Relaxed crystal structures

Zr2GeSeS4 (P21/m), relaxed in r2SCAN:
{"group": "P2_1/m", "cell": {"a": 6.872, "b": 3.692, "c": 16.302, "beta": 97.64}, "sites": [["Zr", "2e", 0.947, 0.75, 0.0926], ["Zr", "2e", 0.8398, 0.25, 0.2781], ["Ge", "2e", 0.7413, 0.75, 0.4528], ["S", "2e", 0.7771, 0.25, -0.0004], ["S", "2e", 0.6715, 0.75, 0.1849], ["S", "2e", 0.116, 0.25, 0.1857], ["S", "2e", 0.0112, 0.75, 0.3718], ["Se", "2e", 0.5449, 0.25, 0.3721]]}

Ti2GeSeS4 (P21/m), relaxed in r2SCAN:
{"group": "P2_1/m", "cell": {"a": 6.023, "b": 3.486, "c": 16.414, "beta": 95.56}, "sites": [["Ti", "2e", 0.0226, 0.75, 0.0884], ["Ti", "2e", 0.059, 0.25, 0.265], ["Ge", "2e", 0.105, 0.75, 0.4462], ["S", "2e", 0.2414, 0.25, 0.0314], ["S", "2e", 0.2812, 0.75, 0.2123], ["S", "2e", 0.8013, 0.25, 0.1489], ["S", "2e", 0.8476, 0.75, 0.3322], ["Se", "2e", 0.3521, 0.25, 0.4001]]}

Zr2GeSeS4 (Pnma), relaxed in r2SCAN:
{"group": "Pnma", "cell": {"a": 9.127, "b": 3.701, "c": 24.147}, "sites": [["Zr", "4c", 0.1318, 0.75, 0.0439], ["Zr", "4c", 0.3968, 0.25, 0.1319], ["Ge", "4c", 0.6327, 0.75, 0.2186], ["S", "4c", 0.94, 0.25, 0.0591], ["S", "4c", 0.202, 0.75, 0.1467], ["S", "4c", 0.323, 0.25, 0.0291], ["S", "4c", 0.5875, 0.75, 0.1196], ["Se", "4c", 0.4517, 0.25, 0.2418]]}

Zr2GeSeS4 (R3m), relaxed in r2SCAN:
{"group": "R3m", "cell": {"a": 3.684, "c": 50.694}, "sites": [["Zr", "3a", 0, 0, 0.3632], ["Zr", "3a", 0, 0, 0.4834], ["Ge", "3a", 0, 0, 0.2408], ["Se", "3a", 0, 0, 0.6019], ["S", "3a", 0, 0, 0.0015], ["S", "3a", 0, 0, 0.725], ["S", "3a", 0, 0, 0.1218], ["S", "3a", 0, 0, 0.8454]]}

Hf2GeSeS4 (R3m), relaxed in r2SCAN:
{"group": "R3m", "cell": {"a": 3.644, "c": 51.397}, "sites": [["Hf", "3a", 0, 0, 0.3632], ["Hf", "3a", 0, 0, 0.4824], ["Ge", "3a", 0, 0, 0.2415], ["Se", "3a", 0, 0, 0.6025], ["S", "3a", 0, 0, 0.0021], ["S", "3a", 0, 0, 0.7244], ["S", "3a", 0, 0, 0.1212], ["S", "3a", 0, 0, 0.8436]]}

Hf2GeSeS4 (P21/m), relaxed in r2SCAN:
{"group": "P2_1/m", "cell": {"a": 6.185, "b": 3.673, "c": 17.165, "beta": 95.75}, "sites": [["Hf", "2e", 0.0282, 0.75, 0.0923], ["Hf", "2e", 0.0819, 0.25, 0.2767], ["Ge", "2e", 0.1407, 0.75, 0.4523], ["S", "2e", 0.2396, 0.25, 0.0304], ["S", "2e", 0.2941, 0.75, 0.2148], ["S", "2e", 0.8159, 0.25, 0.1542], ["S", "2e", 0.8741, 0.75, 0.3409], ["Se", "2e", 0.3735, 0.25, 0.4028]]}

Hf2GeSeS4 (R-3m), relaxed in r2SCAN:
{"group": "R-3m", "cell": {"a": 3.665, "c": 97.478}, "sites": [["Hf", "6c", 0, 0, 0.4062], ["Hf", "6c", 0, 0, 0.4688], ["Ge", "6c", 0, 0, 0.3435], ["Se", "6c", 0, 0, 0.0242], ["S", "6c", 0, 0, 0.7249], ["S", "6c", 0, 0, 0.0874], ["S", "6c", 0, 0, 0.7875], ["S", "6c", 0, 0, 0.15]]}
